Relaxed point defects in Y3AlN (Pm-3m)

Each is one defect in a periodic cell, named by the atoms that it adds and removes. Nearby atoms may have rearranged, and its site needn't be the most stable one. Unless it was free, the lattice is the bulk crystal's, which may come from another functional.

One interstitial N atom (Al16N17Y48), relaxed in r2SCAN with the lattice free:
81
Lattice="9.5437 0 9.5416 0 9.5437 9.5416 -19.0875 -19.0875 -19.0833" pbc="T T T"
Y -14.321 -16.697 -11.962
Y -16.695 -14.323 -11.962
N -11.935 -16.696 -11.927
N -16.694 -11.937 -11.927
Y -11.998 -16.633 -9.56
Y -16.63 -12 -9.56
Al -14.314 -14.316 -9.546
Y -11.944 -11.946 -9.544
Al -9.542 -9.545 -9.529
N -11.928 -11.931 -7.155
Y -9.542 -11.917 -7.169
N -7.156 -11.931 -7.155
Y -11.915 -9.545 -7.169
Y -7.17 -9.545 -7.169
N -11.928 -7.158 -7.155
Y -9.542 -7.172 -7.169
N -7.156 -7.158 -7.155
Y -7.161 -14.315 -7.138
Y -14.313 -7.163 -7.138
Al -9.542 -14.306 -4.767
Y -11.912 -11.914 -4.767
Y -7.173 -11.914 -4.767
Al -14.304 -9.545 -4.767
Al -9.542 -9.545 -4.754
Al -4.781 -9.545 -4.767
Y -11.912 -7.175 -4.767
Y -7.173 -7.175 -4.767
Al -9.542 -4.783 -4.767
Y -4.764 -11.936 -2.42
Y -2.372 -9.545 -2.37
N -7.15 -7.152 -2.386
Y -4.764 -7.153 -2.42
Y -11.933 -4.766 -2.42
Y -7.151 -4.766 -2.42
Y -9.542 -2.374 -2.37
N -2.391 -2.393 -2.386
Y -7.163 -9.545 -2.335
Y -9.542 -7.165 -2.335
Al -9.542 -9.545 -0.023
Al -4.755 -9.545 -0.004
Y -7.087 -7.089 -0.018
Y -2.4 -7.143 -0.002
Al -9.542 -4.757 -0.004
Al -4.77 -4.773 -0.005
Y -2.454 -2.456 -0.018
Y -7.141 -2.402 -0.002
N 0.001 -0.001 1.997
Y 0.001 -2.306 2.314
Y -2.304 -0.001 2.314
Y 2.307 -0.001 2.314
Y 0.001 2.304 2.314
N -7.149 -7.151 2.37
Y -2.38 -4.774 2.403
Y 2.383 -4.774 2.403
Y -4.772 -2.383 2.403
N -2.392 -2.395 2.37
Y -4.772 2.381 2.403
Al -4.77 -4.773 4.767
Y -2.366 -2.368 4.763
Y 2.368 -2.368 4.763
Y -2.366 2.366 4.763
Y 2.368 2.366 4.763
Al 0.001 -0.001 4.915
Y 4.766 -2.392 7.121
Y -2.39 4.764 7.121
N -2.384 -2.386 7.152
N 2.386 -2.386 7.152
Y 2.375 -0.001 7.171
Y 7.165 -0.001 7.207
N -2.384 2.384 7.152
Y 0.001 2.373 7.171
N 2.386 2.384 7.152
Y 0.001 7.163 7.207
Al 4.757 -0.001 9.538
Y 2.403 2.401 9.539
Al 0.001 4.755 9.538
N 7.151 2.393 11.912
Y 7.163 4.772 11.945
N 2.395 7.149 11.912
Y 4.774 7.161 11.945
Al 4.773 4.771 14.309
